Relaxed point defects in CdGa4Sb4Se (R3m)

Each is one defect in a periodic cell, named by the atoms that it adds and removes. Nearby atoms may have rearranged, and its site needn't be the most stable one. Unless it was free, the lattice is the bulk crystal's, which may come from another functional.

Ga in place of one Sb atom (Cd16Ga65Sb63Se16, charge -2), relaxed in r2SCAN+rVV10:
160
Lattice="-17.2468 0 0 -8.6234 -14.9362 0 -8.6234 4.9787 17.6692" pbc="T T T"
Cd -21.552 -14.919 0.007
Cd -17.246 -14.921 0.001
Cd -12.942 -14.923 0.007
Cd -8.624 -14.934 -0.001
Cd -23.703 -11.201 0.007
Cd -19.369 -11.179 0.016
Cd -15.128 -11.179 0.021
Cd -10.797 -11.204 0.006
Cd -21.542 -7.475 0.003
Cd -17.246 -7.506 0.019
Cd -12.948 -7.474 0.001
Cd -8.623 -7.47 0.001
Cd -19.393 -3.746 0.008
Cd -15.097 -3.743 0.007
Cd -10.78 -3.731 0.001
Cd -6.463 -3.734 0.001
Se -17.251 -12.464 1.024
Se -21.547 -12.436 1.033
Se -12.953 -12.44 1.033
Se -8.626 -12.444 1.023
Se -19.416 -8.705 1.029
Se -15.076 -8.703 1.028
Se -10.778 -8.712 1.025
Se -6.468 -8.711 1.027
Se -17.244 -4.994 1.033
Se -12.931 -4.978 1.028
Se -8.623 -4.979 1.027
Se -4.312 -4.98 1.029
Se -15.089 -1.244 1.023
Se -10.78 -1.246 1.026
Se -6.469 -1.248 1.026
Se -2.158 -1.246 1.023
Ga -25.881 -12.448 3.469
Ga -21.545 -12.425 3.487
Ga -12.971 -12.426 3.487
Ga -17.267 -12.217 3.504
Ga -19.208 -8.833 3.512
Ga -15.285 -8.818 3.51
Ga -23.7 -8.726 3.475
Ga -10.796 -8.726 3.473
Ga -21.526 -4.984 3.479
Ga -17.243 -5.004 3.487
Ga -12.955 -4.979 3.476
Ga -8.621 -4.973 3.473
Ga -19.404 -1.239 3.469
Ga -15.1 -1.239 3.468
Ga -10.79 -1.216 3.475
Ga -6.461 -1.212 3.475
Sb -23.714 -13.681 4.315
Sb -19.37 -13.664 4.297
Sb -15.151 -13.657 4.291
Sb -10.8 -13.68 4.315
Ga -17.238 -9.955 4.309
Sb -8.625 -9.953 4.319
Sb -21.52 -9.922 4.3
Sb -12.977 -9.917 4.295
Sb -19.4 -6.279 4.293
Sb -15.081 -6.269 4.297
Sb -10.781 -6.221 4.315
Sb -6.459 -6.22 4.314
Sb -17.252 -2.496 4.316
Sb -12.94 -2.482 4.319
Sb -8.625 -2.475 4.314
Sb -4.315 -2.486 4.315
Ga -17.248 -9.954 6.727
Ga -21.539 -9.976 6.946
Ga -12.96 -9.972 6.943
Ga -19.372 -6.234 6.941
Ga -15.111 -6.234 6.945
Ga -10.785 1.276 6.945
Ga -6.467 1.281 6.939
Ga -25.873 -9.959 6.97
Ga -23.703 -6.226 6.967
Ga -10.787 -6.226 6.968
Ga -21.556 -2.483 6.966
Ga -17.249 -2.493 6.968
Ga -12.941 -2.484 6.97
Ga -8.626 -2.474 6.967
Ga -19.41 1.249 6.966
Ga -15.092 1.25 6.967
Sb -28.039 -11.193 7.839
Sb -23.708 -11.193 7.842
Sb -19.36 -11.173 7.831
Sb -15.136 -11.17 7.834
Sb -25.869 -7.462 7.843
Sb -21.543 -7.474 7.83
Sb -17.242 -7.517 7.832
Sb -12.944 -7.473 7.835
Sb -23.717 -3.729 7.84
Sb -19.406 -3.745 7.837
Sb -15.093 -3.744 7.839
Sb -10.78 -3.73 7.842
Sb -21.574 0.011 7.837
Sb -17.252 0.003 7.837
Sb -12.929 0.012 7.838
Sb -8.624 0.021 7.832
Ga -28.029 -11.2 10.486
Ga -23.712 -11.199 10.489
Ga -19.409 -11.204 10.468
Ga -15.088 -11.204 10.47
Ga -25.869 -7.469 10.491
Ga -21.551 -7.47 10.477
Ga -17.246 -7.463 10.47
Ga -12.942 -7.472 10.481
Ga -23.713 -3.733 10.489
Ga -19.403 -3.737 10.486
Ga -15.094 -3.736 10.486
Ga -10.781 -3.733 10.491
Ga -21.563 0.005 10.484
Ga -17.249 0.001 10.483
Ga -12.935 0.003 10.486
Ga -8.625 0.009 10.48
Sb -28.029 -8.708 11.368
Sb -23.709 -8.707 11.368
Sb -19.398 -8.714 11.366
Sb -15.096 -8.714 11.368
Sb -25.87 -4.976 11.368
Sb -21.559 -4.981 11.368
Sb -17.248 -4.978 11.372
Sb -12.937 -4.981 11.367
Sb -23.719 -1.24 11.365
Sb -19.406 -1.243 11.359
Sb -15.092 -1.243 11.362
Sb -10.777 -1.24 11.367
Sb -21.56 2.494 11.37
Sb -17.248 2.493 11.36
Sb -12.935 2.492 11.372
Sb -8.625 2.498 11.367
Ga -28.026 -8.709 14.019
Ga -23.714 -8.706 14.02
Ga -19.403 -8.712 14.015
Ga -15.09 -8.712 14.017
Ga -25.87 -4.976 14.02
Ga -21.562 -4.977 14.02
Ga -17.247 -4.977 14.022
Ga -12.933 -4.98 14.018
Ga -23.717 -1.243 14.017
Ga -19.403 -1.243 14.009
Ga -15.09 -1.244 14.012
Ga -10.776 -1.245 14.019
Ga -21.557 2.49 14.02
Ga -17.247 2.492 14.01
Ga -12.934 2.49 14.021
Ga -8.623 2.49 14.016
Sb -30.181 -9.955 14.905
Sb -25.869 -9.958 14.897
Sb -21.558 -9.954 14.905
Sb -17.247 -9.954 14.902
Sb -28.026 -6.221 14.907
Sb -23.714 -6.219 14.91
Sb -19.404 -6.222 14.904
Sb -15.091 -6.222 14.905
Sb -25.868 -2.485 14.909
Sb -21.556 -2.482 14.897
Sb -17.247 -2.484 14.9
Sb -12.937 -2.486 14.898
Sb -23.714 1.248 14.905
Sb -19.399 1.246 14.9
Sb -15.093 1.246 14.9
Sb -10.777 1.247 14.905

Sb in place of one Se atom (Cd16Ga64Sb65Se15, charge -1), relaxed in r2SCAN+rVV10:
160
Lattice="-17.2468 0 0 -8.6234 -14.9362 0 -8.6234 4.9787 17.6692" pbc="T T T"
Cd -19.396 -11.204 0.005
Cd -15.091 -11.196 0.005
Cd -17.25 -7.472 0.004
Cd -8.624 -7.535 0.008
Cd -4.331 -7.467 0.012
Cd -12.923 -7.449 0.011
Cd -10.825 -3.707 0.008
Cd -6.415 -3.702 0.012
Cd -17.245 -0.002 0.003
Cd -8.612 -0.018 0.011
Sb -8.62 -4.986 0.949
Se -17.242 -12.452 1.027
Se -8.627 -12.456 1.031
Se -21.548 -12.448 1.037
Se -12.941 -12.442 1.037
Se -10.814 -8.764 1.031
Se -6.443 -8.774 1.031
Se -19.407 -8.716 1.026
Se -15.089 -8.708 1.027
Se -17.248 -4.989 1.037
Se -12.997 -4.97 1.031
Se -4.253 -4.985 1.032
Se -15.092 -1.24 1.031
Se -10.801 -1.197 1.03
Se -6.428 -1.195 1.032
Se -2.146 -1.247 1.032
Ga -17.246 -12.451 3.464
Ga -25.873 -12.442 3.469
Ga -21.553 -12.445 3.474
Ga -12.94 -12.442 3.473
Ga -23.716 -8.702 3.463
Ga -19.409 -8.711 3.463
Ga -15.092 -8.708 3.464
Ga -10.788 -8.702 3.462
Ga -21.567 -4.987 3.463
Ga -17.248 -4.982 3.474
Ga -12.932 -4.984 3.463
Ga -8.626 -4.975 3.491
Ga -19.404 -1.246 3.47
Ga -15.086 -1.243 3.469
Ga -10.767 -1.244 3.461
Ga -6.477 -1.245 3.464
Sb -23.715 -13.686 4.325
Sb -19.399 -13.693 4.331
Sb -15.092 -13.692 4.331
Sb -10.782 -13.689 4.325
Sb -21.564 -9.952 4.328
Sb -17.249 -9.956 4.307
Sb -12.939 -9.951 4.33
Sb -8.628 -9.949 4.318
Sb -19.408 -6.222 4.329
Sb -15.089 -6.221 4.331
Sb -10.783 -6.22 4.35
Sb -17.244 -2.487 4.325
Sb -12.928 -2.489 4.318
Sb -4.316 -2.491 4.317
Sb -6.471 -6.22 4.352
Sb -8.623 -2.486 4.355
Ga -21.561 -9.956 6.976
Ga -17.248 -9.958 6.952
Ga -12.937 -9.959 6.979
Ga -25.873 -9.95 6.967
Ga -23.697 -6.236 6.986
Ga -19.403 -6.222 6.977
Ga -15.09 -6.224 6.978
Ga -10.803 -6.235 6.984
Ga -21.566 -2.496 6.967
Ga -17.244 -2.493 6.976
Ga -12.926 -2.492 6.968
Ga -8.623 -2.464 6.988
Ga -19.403 1.244 6.976
Ga -15.089 1.247 6.976
Ga -10.779 1.246 6.979
Ga -6.466 1.244 6.979
Sb -23.72 -11.197 7.849
Sb -19.4 -11.196 7.84
Sb -15.098 -11.199 7.841
Sb -17.247 -7.473 7.84
Sb -19.406 -3.729 7.85
Sb -28.024 -11.2 7.85
Sb -25.874 -7.462 7.855
Sb -21.548 -7.472 7.874
Sb -12.947 -7.476 7.877
Sb -23.719 -3.736 7.855
Sb -15.083 -3.732 7.852
Sb -10.773 -3.736 7.854
Sb -21.557 -0.006 7.851
Sb -17.245 -0.001 7.853
Sb -12.935 -0.003 7.851
Sb -8.623 0.016 7.878
Ga -28.017 -11.202 10.499
Ga -23.72 -11.202 10.497
Ga -19.394 -11.2 10.484
Ga -15.093 -11.202 10.484
Ga -25.868 -7.472 10.502
Ga -21.551 -7.473 10.519
Ga -17.243 -7.479 10.484
Ga -12.939 -7.472 10.521
Ga -23.712 -3.734 10.502
Ga -19.405 -3.73 10.498
Ga -15.085 -3.729 10.5
Ga -10.779 -3.735 10.501
Ga -21.554 -0.01 10.5
Ga -17.246 -0.002 10.504
Ga -12.938 -0.007 10.501
Ga -8.625 0.006 10.521
Sb -17.244 -4.989 11.342
Sb -21.562 2.491 11.344
Sb -12.927 2.495 11.344
Sb -28.023 -8.714 11.383
Sb -23.713 -8.714 11.383
Sb -19.392 -8.717 11.378
Sb -15.095 -8.719 11.379
Sb -25.869 -4.979 11.38
Sb -21.557 -4.976 11.382
Sb -12.934 -4.977 11.384
Sb -23.714 -1.244 11.382
Sb -19.398 -1.244 11.388
Sb -15.092 -1.243 11.388
Sb -10.782 -1.246 11.384
Sb -17.245 2.486 11.386
Sb -8.621 2.499 11.379
Ga -28.02 -8.718 14.034
Ga -23.712 -8.713 14.034
Ga -19.4 -8.712 14.026
Ga -15.089 -8.714 14.027
Ga -25.87 -4.978 14.03
Ga -21.557 -4.971 14.033
Ga -17.247 -4.985 13.984
Ga -12.937 -4.977 14.034
Ga -23.711 -1.244 14.033
Ga -19.387 -1.237 14.042
Ga -15.103 -1.238 14.042
Ga -10.786 -1.245 14.034
Ga -21.564 2.49 13.985
Ga -17.245 2.474 14.041
Ga -12.932 2.493 13.986
Ga -8.626 2.492 14.027
Sb -30.182 -9.963 14.898
Sb -25.864 -9.963 14.912
Sb -21.551 -9.96 14.9
Sb -17.245 -9.954 14.91
Sb -28.025 -6.224 14.909
Sb -23.712 -6.22 14.91
Sb -19.396 -6.222 14.897
Sb -15.097 -6.225 14.898
Sb -25.871 -2.486 14.908
Sb -21.553 -2.482 14.912
Sb -17.244 -2.527 14.896
Sb -12.941 -2.487 14.913
Sb -23.715 1.253 14.897
Sb -19.433 1.266 14.895
Sb -15.058 1.263 14.899
Sb -10.782 1.252 14.899
Cd -30.189 -9.945 17.666
Cd -21.531 -9.938 17.667
Cd -32.33 -6.257 17.666
Cd -19.408 -6.243 17.665
Cd -28.007 1.245 17.667
Cd -23.743 1.255 17.665
